Relaxed structures: Fddd RuAl2(001) on I4/mmm Sr4P2O(101)

4 cells of RuAl2(001) on 2 of Sr4P2O(101), with [110] along [010]; the film is strained by +4.4% and +2.2% in the plane and −1.2% along its normal. The learned potential PET-MAD placed the film on the substrate, for up to three pairs of terminations. DFT then relaxed up to 6 Å on each side of the interface, with the rest of the substrate held and the rest of the film rigid, and the same atoms of each slab alone.

The interface (88 Al, 10 O, 20 P, 44 Ru and 40 Sr atoms), relaxed in r2SCAN+rVV10:
202
Lattice="4.796 0 0 0 16.653 0 0 0 60.48" pbc="T T F"
Sr 2.393 6.709 7.476
Sr 4.791 15.035 7.476
O 4.791 7.309 7.627
O 2.393 15.636 7.627
Sr 2.392 1.104 8.758
Sr 4.79 9.43 8.758
P 2.398 4.094 9.376
P 0 12.42 9.376
Sr 0 5.967 9.673
Sr 2.398 14.293 9.673
P 2.393 8.296 10.394
P 4.791 16.622 10.394
Sr 4.794 2.881 11.379
Sr 2.396 11.208 11.379
O 0 5.609 12.098
Sr 2.397 5.599 12.097
O 2.397 13.935 12.098
Sr 4.795 13.925 12.097
Sr 0 8.198 12.887
Sr 2.398 16.524 12.887
P 2.398 2.771 13.759
P 0 11.097 13.759
Sr 0 4.834 14.38
Sr 2.398 13.161 14.38
P 2.398 6.898 15
P 0 15.224 15
Sr 0 1.471 15.872
Sr 2.398 9.797 15.872
O 0 4.144 16.676
Sr 2.398 4.144 16.676
Sr 0 12.47 16.676
O 2.398 12.47 16.676
Sr 0 6.816 17.48
Sr 2.398 15.143 17.48
P 2.398 1.39 18.352
P 0 9.716 18.352
Sr 0 3.453 18.972
Sr 2.398 11.78 18.972
P 2.398 5.516 19.593
P 0 13.843 19.593
Sr 0 0.09 20.465
Sr 2.398 8.416 20.465
O 0 2.762 21.269
Sr 2.398 2.762 21.269
Sr 0 11.089 21.269
O 2.398 11.089 21.269
Sr 0 5.435 22.073
Sr 2.398 13.762 22.073
P 2.398 0.008 22.945
P 0 8.335 22.945
Sr 0 2.072 23.565
Sr 2.398 10.398 23.565
P 2.426 4.135 24.159
P 4.767 12.463 24.16
Sr 2.46 7.086 24.973
Sr 4.735 15.418 24.972
Sr 2.388 1.331 25.955
O 4.782 1.55 25.968
Sr 0.016 9.658 25.953
O 2.417 9.884 25.972
Sr 0.116 4.031 26.358
Sr 2.277 12.363 26.351
P 0.171 6.927 27.136
P 2.216 15.252 27.139
Sr 4.777 0.865 28.447
Sr 2.446 9.192 28.441
Sr 2.654 5.674 28.684
Sr 4.529 14.001 28.679
P 2.292 2.726 28.904
P 0.139 11.055 28.927
Al 3.566 3.309 31.05
Al 3.631 11.623 31.051
Ru 1.178 2.038 31.313
Al 1.137 7.472 31.291
Ru 1.242 10.363 31.312
Al 1.258 15.803 31.29
Al 3.631 0.625 31.427
Al 1.067 4.835 31.406
Al 3.518 8.946 31.437
Al 1.32 13.17 31.397
Ru 3.542 6.223 31.455
Ru 3.675 14.557 31.453
Al 3.576 4.725 33.43
Al 3.578 13.043 33.422
Al 1.177 0.63 33.461
Ru 3.625 2.044 33.494
Al 1.268 3.336 33.505
Al 1.146 8.959 33.458
Ru 3.59 10.367 33.496
Al 1.241 11.659 33.505
Ru 1.194 6.19 33.552
Al 3.64 7.487 33.578
Ru 1.232 14.511 33.55
Al 3.662 15.811 33.578
Al 2.449 1.305 35.647
Al 0.001 5.455 35.65
Al 2.429 9.631 35.645
Al 0.017 13.783 35.648
Al 4.761 2.738 35.67
Ru 2.409 4.1 35.666
Al 2.314 6.904 35.698
Ru 0.002 8.283 35.678
Al 4.742 11.065 35.669
Ru 2.408 12.431 35.666
Al 2.33 15.232 35.698
Ru 0.016 16.609 35.677
Al 0.051 1.301 37.83
Al 2.363 2.743 37.827
Ru 0.007 4.107 37.828
Al 2.449 5.464 37.83
Al 4.761 6.906 37.827
Ru 2.405 8.27 37.828
Al 0.051 9.627 37.83
Al 2.363 11.069 37.827
Ru 0.007 12.433 37.828
Al 2.449 13.79 37.83
Al 4.761 15.233 37.827
Ru 2.405 16.597 37.828
Al 3.561 0.661 39.996
Ru 1.206 2.024 39.995
Al 3.647 3.385 39.994
Al 1.163 4.825 39.996
Ru 3.604 6.187 39.995
Al 1.249 7.548 39.994
Al 3.561 8.988 39.996
Ru 1.206 10.35 39.995
Al 3.647 11.711 39.994
Al 1.163 13.151 39.996
Ru 3.604 14.514 39.995
Al 1.249 15.875 39.994
Al 1.164 0.661 42.16
Ru 3.604 2.025 42.16
Al 1.25 3.382 42.162
Al 3.562 4.825 42.16
Ru 1.206 6.189 42.16
Al 3.648 7.546 42.162
Al 1.164 8.988 42.16
Ru 3.604 10.352 42.16
Al 1.25 11.709 42.162
Al 3.562 13.151 42.16
Ru 1.206 14.515 42.16
Al 3.648 15.872 42.162
Al 2.448 1.303 44.326
Al 4.76 2.743 44.329
Ru 2.405 4.106 44.328
Al 0.05 5.467 44.326
Al 2.362 6.906 44.329
Ru 0.008 8.269 44.328
Al 2.448 9.63 44.326
Al 4.76 11.07 44.329
Ru 2.405 12.432 44.328
Al 0.05 13.793 44.326
Al 2.362 15.233 44.329
Ru 0.008 16.595 44.328
Al 0.051 1.301 46.495
Al 2.363 2.743 46.492
Ru 0.007 4.107 46.492
Al 2.449 5.464 46.495
Al 4.761 6.906 46.492
Ru 2.405 8.27 46.492
Al 0.051 9.627 46.495
Al 2.363 11.069 46.492
Ru 0.007 12.433 46.492
Al 2.449 13.79 46.495
Al 4.761 15.233 46.492
Ru 2.405 16.597 46.492
Ru 1.207 2.024 48.635
Ru 3.605 6.187 48.635
Ru 1.207 10.351 48.635
Ru 3.605 14.514 48.635
Al 3.559 0.657 48.657
Al 3.651 3.386 48.654
Al 1.161 4.82 48.657
Al 1.253 7.549 48.654
Al 3.559 8.983 48.657
Al 3.651 11.712 48.654
Al 1.161 13.147 48.657
Al 1.253 15.876 48.654
Al 1.17 0.664 50.831
Ru 3.607 2.023 50.76
Al 1.243 3.378 50.834
Al 3.568 4.828 50.831
Ru 1.209 6.187 50.76
Al 3.641 7.541 50.834
Al 1.17 8.991 50.831
Ru 3.607 10.35 50.76
Al 1.243 11.705 50.834
Al 3.568 13.154 50.831
Ru 1.209 14.513 50.76
Al 3.641 15.868 50.834
Ru 2.409 4.104 52.869
Ru 0.011 8.267 52.869
Ru 2.409 12.431 52.869
Ru 0.011 16.594 52.869
Al 2.45 1.349 53.04
Al 4.763 2.693 53.045
Al 0.052 5.512 53.04
Al 2.365 6.857 53.045
Al 2.45 9.675 53.04
Al 4.763 11.02 53.045
Al 0.052 13.838 53.04
Al 2.365 15.183 53.045

The strained slab of Fddd RuAl2(001) alone (88 Al and 44 Ru atoms), relaxed in r2SCAN+rVV10:
132
Lattice="4.796 0 0 0 16.653 0 0 0 35.84" pbc="T T F"
Al 3.596 0.625 7.057
Al 3.605 3.335 7.057
Al 1.198 4.788 7.057
Al 1.207 7.498 7.057
Al 3.596 8.951 7.057
Al 3.606 11.662 7.057
Al 1.198 13.115 7.057
Al 1.208 15.825 7.057
Ru 1.204 1.979 7.178
Ru 3.602 6.143 7.178
Ru 1.204 10.306 7.178
Ru 3.602 14.469 7.178
Al 1.162 0.609 9.257
Ru 3.602 1.98 9.28
Al 1.244 3.35 9.257
Al 3.56 4.772 9.257
Ru 1.204 6.143 9.28
Al 3.642 7.513 9.257
Al 1.162 8.935 9.257
Ru 3.602 10.306 9.28
Al 1.244 11.676 9.257
Al 3.56 13.098 9.257
Ru 1.204 14.47 9.28
Al 3.642 15.84 9.257
Al 2.447 1.26 11.426
Al 4.756 2.698 11.428
Ru 2.402 4.061 11.428
Al 0.049 5.423 11.426
Al 2.358 6.861 11.428
Ru 0.004 8.225 11.428
Al 2.447 9.587 11.426
Al 4.756 11.025 11.428
Ru 2.402 12.388 11.428
Al 0.049 13.75 11.426
Al 2.358 15.188 11.428
Ru 0.004 16.551 11.428
Al 0.048 1.257 13.588
Al 2.36 2.699 13.586
Ru 0.004 4.063 13.586
Al 2.446 5.42 13.588
Al 4.758 6.862 13.586
Ru 2.402 8.226 13.586
Al 0.048 9.583 13.588
Al 2.36 11.026 13.586
Ru 0.004 12.39 13.586
Al 2.446 13.747 13.588
Al 4.758 15.189 13.586
Ru 2.402 16.553 13.586
Al 3.558 0.618 15.755
Ru 1.203 1.98 15.754
Al 3.644 3.341 15.752
Al 1.16 4.781 15.755
Ru 3.601 6.143 15.754
Al 1.246 7.504 15.752
Al 3.558 8.944 15.755
Ru 1.203 10.306 15.754
Al 3.644 11.668 15.752
Al 1.16 13.107 15.755
Ru 3.601 14.47 15.754
Al 1.246 15.831 15.752
Al 1.161 0.617 17.918
Ru 3.601 1.981 17.919
Al 1.247 3.338 17.921
Al 3.559 4.781 17.918
Ru 1.203 6.145 17.919
Al 3.645 7.502 17.921
Al 1.161 8.944 17.918
Ru 3.601 10.308 17.919
Al 1.247 11.665 17.921
Al 3.559 13.107 17.918
Ru 1.203 14.471 17.919
Al 3.645 15.828 17.921
Al 2.445 1.259 20.085
Al 4.757 2.699 20.087
Ru 2.402 4.062 20.086
Al 0.047 5.423 20.085
Al 2.359 6.862 20.087
Ru 0.004 8.225 20.086
Al 2.445 9.586 20.085
Al 4.757 11.026 20.087
Ru 2.402 12.388 20.086
Al 0.047 13.749 20.085
Al 2.359 15.189 20.087
Ru 0.004 16.551 20.086
Al 0.048 1.257 22.253
Al 2.36 2.699 22.251
Ru 0.004 4.063 22.251
Al 2.446 5.42 22.253
Al 4.758 6.862 22.251
Ru 2.402 8.226 22.251
Al 0.048 9.583 22.253
Al 2.36 11.026 22.251
Ru 0.004 12.39 22.251
Al 2.446 13.747 22.253
Al 4.758 15.189 22.251
Ru 2.402 16.553 22.251
Al 3.555 0.613 24.416
Ru 1.204 1.98 24.393
Al 3.648 3.342 24.413
Al 1.157 4.776 24.416
Ru 3.602 6.143 24.393
Al 1.25 7.505 24.413
Al 3.555 8.939 24.416
Ru 1.204 10.307 24.393
Al 3.648 11.668 24.413
Al 1.157 13.103 24.416
Ru 3.602 14.47 24.393
Al 1.25 15.832 24.413
Ru 3.604 1.98 26.518
Ru 1.206 6.143 26.518
Ru 3.604 10.306 26.518
Ru 1.206 14.469 26.518
Al 1.167 0.621 26.589
Al 1.24 3.334 26.593
Al 3.565 4.784 26.589
Al 3.638 7.497 26.593
Al 1.167 8.947 26.589
Al 1.24 11.661 26.593
Al 3.565 13.11 26.589
Al 3.638 15.824 26.593
Ru 2.405 4.06 28.628
Ru 0.008 8.223 28.628
Ru 2.405 12.387 28.628
Ru 0.008 16.55 28.628
Al 2.447 1.305 28.798
Al 4.76 2.65 28.803
Al 0.049 5.468 28.798
Al 2.362 6.813 28.803
Al 2.447 9.631 28.798
Al 4.76 10.976 28.803
Al 0.049 13.794 28.798
Al 2.362 15.139 28.803

The interface (88 Al, 10 O, 20 P, 44 Ru and 40 Sr atoms), relaxed in r2SCAN+rVV10:
202
Lattice="4.796 0 0 0 16.653 0 0 0 60.48" pbc="T T F"
Sr 2.384 1.209 7.374
Sr 4.782 9.535 7.374
Sr 0.002 5.806 8.004
Sr 2.4 14.133 8.004
P 2.399 3.919 8.061
P 0.001 12.245 8.061
P 2.385 8.236 8.82
P 4.783 16.562 8.82
Sr 4.792 2.813 9.968
Sr 2.394 11.139 9.968
O 4.795 5.59 10.493
O 2.397 13.917 10.493
Sr 2.397 5.558 10.554
Sr 4.795 13.885 10.554
Sr 4.794 8.115 11.314
Sr 2.396 16.441 11.314
P 2.398 2.771 12.237
P 0 11.097 12.237
Sr 0 4.834 12.858
Sr 2.398 13.161 12.858
P 2.398 6.898 13.478
P 0 15.224 13.478
Sr 0 1.471 14.35
Sr 2.398 9.797 14.35
O 0 4.144 15.154
Sr 2.398 4.144 15.154
Sr 0 12.47 15.154
O 2.398 12.47 15.154
Sr 0 6.816 15.958
Sr 2.398 15.143 15.958
P 2.398 1.39 16.83
P 0 9.716 16.83
Sr 0 3.453 17.45
Sr 2.398 11.78 17.45
P 2.398 5.516 18.071
P 0 13.843 18.071
Sr 0 0.09 18.943
Sr 2.398 8.416 18.943
O 0 2.762 19.747
Sr 2.398 2.762 19.747
Sr 0 11.089 19.747
O 2.398 11.089 19.747
Sr 0 5.435 20.55
Sr 2.398 13.762 20.55
P 2.398 0.008 21.422
P 0 8.335 21.422
Sr 0 2.072 22.043
Sr 2.398 10.398 22.043
P 2.398 4.135 22.664
P 0 12.462 22.664
Sr 2.398 7.035 23.536
Sr 0 15.361 23.536
O 0.002 1.126 24.272
Sr 2.399 1.3 24.265
O 2.396 9.525 24.34
Sr 4.794 9.707 24.306
Sr 0 4.1 25.044
Sr 2.398 12.489 25.225
P 4.791 6.974 26.108
P 2.402 15.347 26.286
Sr 0.004 0.779 26.658
P 2.4 2.924 26.734
Sr 2.392 9.211 26.703
P 4.791 11.184 27.007
Sr 2.393 5.617 27.891
Sr 0.005 14.113 28.236
Sr 4.785 8.525 28.757
Sr 2.405 0.927 28.9
O 0.008 0.163 29.116
O 2.385 7.865 29.103
Al 2.372 7.227 30.839
Al 0.013 0.093 30.929
Al 2.401 12.691 31.327
Al 0.032 2.923 31.36
Al 2.421 4.494 31.367
Al 0.009 11.264 31.354
Ru 2.398 1.601 31.535
Ru 0.033 5.838 31.467
Ru 2.406 9.93 31.477
Ru 0.003 14.005 31.494
Al 2.419 15.329 31.45
Al 4.744 8.488 31.695
Ru 0.006 1.561 33.548
Al 4.758 4.34 33.526
Al 2.372 8.423 33.462
Al 0.039 15.492 33.475
Al 2.364 0.212 33.585
Al 2.444 2.977 33.562
Ru 2.416 5.732 33.614
Ru 0.024 9.945 33.634
Al 2.446 11.268 33.58
Al 4.765 12.697 33.596
Ru 2.404 14.027 33.609
Al 0.08 6.974 33.694
Al 3.665 0.848 35.731
Al 1.165 2.273 35.72
Ru 3.612 3.644 35.737
Al 1.229 4.997 35.724
Al 3.621 9.174 35.716
Al 3.596 14.777 35.715
Ru 1.205 16.137 35.732
Al 3.514 6.447 35.778
Ru 1.224 7.827 35.75
Al 1.165 10.618 35.762
Ru 3.608 11.975 35.756
Al 1.269 13.341 35.751
Al 1.258 0.844 37.901
Al 3.57 2.287 37.899
Ru 1.214 3.651 37.899
Al 3.656 5.008 37.901
Al 1.172 6.45 37.899
Ru 3.612 7.814 37.899
Al 1.258 9.171 37.901
Al 3.57 10.613 37.899
Ru 1.214 11.977 37.899
Al 3.656 13.334 37.901
Al 1.172 14.776 37.899
Ru 3.612 16.14 37.899
Al 4.768 0.205 40.068
Ru 2.414 1.567 40.067
Al 0.058 2.929 40.065
Al 2.37 4.368 40.068
Ru 0.016 5.731 40.067
Al 2.456 7.092 40.065
Al 4.768 8.532 40.068
Ru 2.414 9.894 40.067
Al 0.058 11.255 40.065
Al 2.37 12.695 40.068
Ru 0.016 14.057 40.067
Al 2.456 15.418 40.065
Al 2.371 0.205 42.231
Ru 0.015 1.569 42.232
Al 2.457 2.926 42.234
Al 4.769 4.368 42.231
Ru 2.413 5.732 42.232
Al 0.059 7.089 42.234
Al 2.371 8.531 42.231
Ru 0.015 9.895 42.232
Al 2.457 11.252 42.234
Al 4.769 12.695 42.231
Ru 2.413 14.059 42.232
Al 0.059 15.416 42.234
Al 3.655 0.847 44.398
Al 1.171 2.287 44.4
Ru 3.613 3.649 44.4
Al 1.257 5.01 44.398
Al 3.569 6.45 44.4
Ru 1.215 7.812 44.4
Al 3.655 9.173 44.398
Al 1.171 10.613 44.4
Ru 3.613 11.976 44.4
Al 1.257 13.337 44.398
Al 3.569 14.777 44.4
Ru 1.215 16.139 44.4
Al 1.258 0.844 46.566
Al 3.57 2.287 46.564
Ru 1.214 3.651 46.564
Al 3.656 5.008 46.566
Al 1.172 6.45 46.564
Ru 3.612 7.814 46.564
Al 1.258 9.171 46.566
Al 3.57 10.613 46.564
Ru 1.214 11.977 46.564
Al 3.656 13.334 46.566
Al 1.172 14.776 46.564
Ru 3.612 16.14 46.564
Al 4.766 0.2 48.729
Ru 2.414 1.568 48.706
Al 0.062 2.929 48.726
Al 2.368 4.364 48.729
Ru 0.017 5.731 48.706
Al 2.46 7.093 48.726
Al 4.766 8.527 48.729
Ru 2.414 9.894 48.706
Al 0.062 11.256 48.726
Al 2.368 12.69 48.729
Ru 0.017 14.057 48.706
Al 2.46 15.419 48.726
Ru 0.018 1.567 50.831
Ru 2.416 5.73 50.831
Ru 0.018 9.894 50.831
Ru 2.416 14.057 50.831
Al 2.377 0.208 50.902
Al 2.45 2.922 50.906
Al 4.775 4.371 50.902
Al 0.052 7.085 50.906
Al 2.377 8.534 50.902
Al 2.45 11.248 50.906
Al 4.775 12.698 50.902
Al 0.052 15.412 50.906
Ru 3.616 3.648 52.941
Ru 1.218 7.811 52.941
Ru 3.616 11.974 52.941
Ru 1.218 16.137 52.941
Al 3.657 0.892 53.111
Al 1.175 2.237 53.117
Al 1.259 5.056 53.111
Al 3.572 6.4 53.117
Al 3.657 9.219 53.111
Al 1.175 10.564 53.117
Al 1.259 13.382 53.111
Al 3.572 14.727 53.117
